Relaxed surfaces of LiInTe2 (I-42d)

Miller indices refer to the conventional cell with roughly a = 6.4 Å, c = 12.5 Å. A slab's termination, or an adsorbate's site, needn't be the most stable one. Unless it was free, the lattice is the bulk crystal's, which may come from another functional.

A (110) slab (6 In, 6 Li and 12 Te atoms), relaxed in r2SCAN+rVV10:
24
Lattice="7.7717 0 0 -2.429 7.3824 0 0 0 25.801" pbc="T T F"
Te 3.939 2.836 6.818
Te -1.202 6.485 7.112
Li 6.364 3.734 7.596
In 3.605 0.377 7.75
Li 2.839 3.597 9.207
Te 0.207 2.726 9.542
Te 2.727 6.332 9.544
In 5.354 7.314 9.48
Te 3.988 2.718 11.631
In -1.141 3.628 11.832
Te -1.091 6.429 11.79
Li 1.5 7.345 11.799
In 2.745 3.628 13.969
Te 2.795 6.429 14.011
Li -2.386 7.345 14.002
Te 0.102 2.718 14.17
Te 4.093 2.726 16.259
Te -1.159 6.332 16.257
In 1.468 7.314 16.321
Li -1.047 3.597 16.594
In 7.491 0.377 18.051
Li 2.478 3.734 18.205
Te 2.684 6.485 18.689
Te 0.054 2.836 18.983

A (101) slab (6 In, 6 Li and 12 Te atoms), relaxed in r2SCAN+rVV10 with the first 12 atoms held:
24
Lattice="6.4438 0 0 -3.2219 7.0724 0 0 0 30.8758" pbc="T T F"
In 0 1.335 11.472
Te 1.611 6.249 12.233
Li 3.222 4.137 12.906
Te 1.66 2.002 13.623
Li 0 6.939 14.34
Te -1.611 4.827 15.013
In 0 2.669 15.774
Te 4.783 0.534 16.491
In 3.222 5.471 17.208
Te 1.611 3.314 17.97
Li 3.222 1.201 18.643
Te -1.561 6.139 19.36
Te 1.252 4.843 7.573
Li 3.166 6.591 7.721
Li 2.9 3.111 8.821
Te 1.688 0.708 9.318
In 0.125 5.554 9.96
Te 4.808 3.492 10.755
Li 0.097 4.127 20.162
Te 4.981 1.895 20.658
In 3.243 6.708 21.575
In 2.835 2.344 22.309
Te 1.501 4.726 22.492
Te 1.709 0.292 23.674

A (102) slab (10 In, 10 Li and 20 Te atoms), relaxed in r2SCAN+rVV10:
40
Lattice="6.4438 0 0 0 18.0178 0 0 0 23.4156" pbc="T T F"
Te 1.504 8.969 6.878
Te 1.505 13.554 6.898
Te 1.694 17.965 7.032
Te 1.562 4.411 7.121
Li 2.992 6.816 7.387
Li 2.886 11.231 7.385
In 2.882 15.578 7.888
In 2.914 2.194 7.979
In 0.213 9.012 9.245
Te 4.944 11.268 9.248
Li 0.202 13.425 9.318
Te 4.848 6.805 9.394
Li 0.128 17.93 9.375
In 0.044 4.599 9.476
Te 5.014 15.706 9.607
Te 5.026 2.173 9.698
In 3.357 11.221 11.516
Li 3.256 6.778 11.586
Te 1.747 4.452 11.708
Te 1.65 8.992 11.709
Te 1.668 13.461 11.708
Te 1.65 17.93 11.707
Li 3.256 2.126 11.829
In 3.357 15.701 11.9
Te 5.026 6.731 13.718
Te 5.014 11.216 13.809
In 0.044 4.305 13.939
Te 4.848 2.099 14.022
Li 0.128 8.992 14.041
Li 0.202 13.497 14.098
Te 4.944 15.654 14.167
In 0.213 17.91 14.171
In 2.914 6.711 15.437
In 2.882 11.344 15.528
Li 2.992 2.088 16.028
Li 2.886 15.692 16.03
Te 1.562 4.493 16.294
Te 1.694 8.957 16.384
Te 1.505 13.368 16.518
Te 1.504 17.953 16.537

A (100) slab (8 In, 8 Li and 16 Te atoms), relaxed in r2SCAN+rVV10:
32
Lattice="6.4438 0 0 0 12.5917 0 0 0 27.2275" pbc="T T F"
Li 0.177 12.29 7.983
Te 4.574 10.782 8.637
Te 1.92 8.124 8.744
Te 1.773 1.692 8.821
Te 4.679 4.443 8.852
In 0.206 6.227 9.367
Li 0.029 9.564 10.217
Li 3.269 6.365 10.391
In 3.292 12.449 10.36
In 6.303 2.805 10.497
Te 1.419 4.807 11.874
Te 4.915 7.939 11.943
Te 1.454 11.075 12.019
Te 4.763 1.346 12.253
Li 3.227 3.27 13.387
In 3.091 9.428 13.494
In 6.313 6.312 13.734
Li 0.006 12.47 13.84
Te 1.541 1.802 14.975
Te 4.676 4.665 15.209
Te 1.693 7.8 15.284
Te 4.641 10.933 15.353
In 3.081 0.343 16.731
Li 0.047 9.375 16.837
In 0.07 3.29 16.868
Li 3.251 6.175 17.01
In 3.428 9.513 17.861
Te 4.995 1.456 18.406
Te 1.457 11.296 18.376
Te 5.142 7.616 18.484
Te 1.352 4.958 18.591
Li 3.399 3.449 19.245
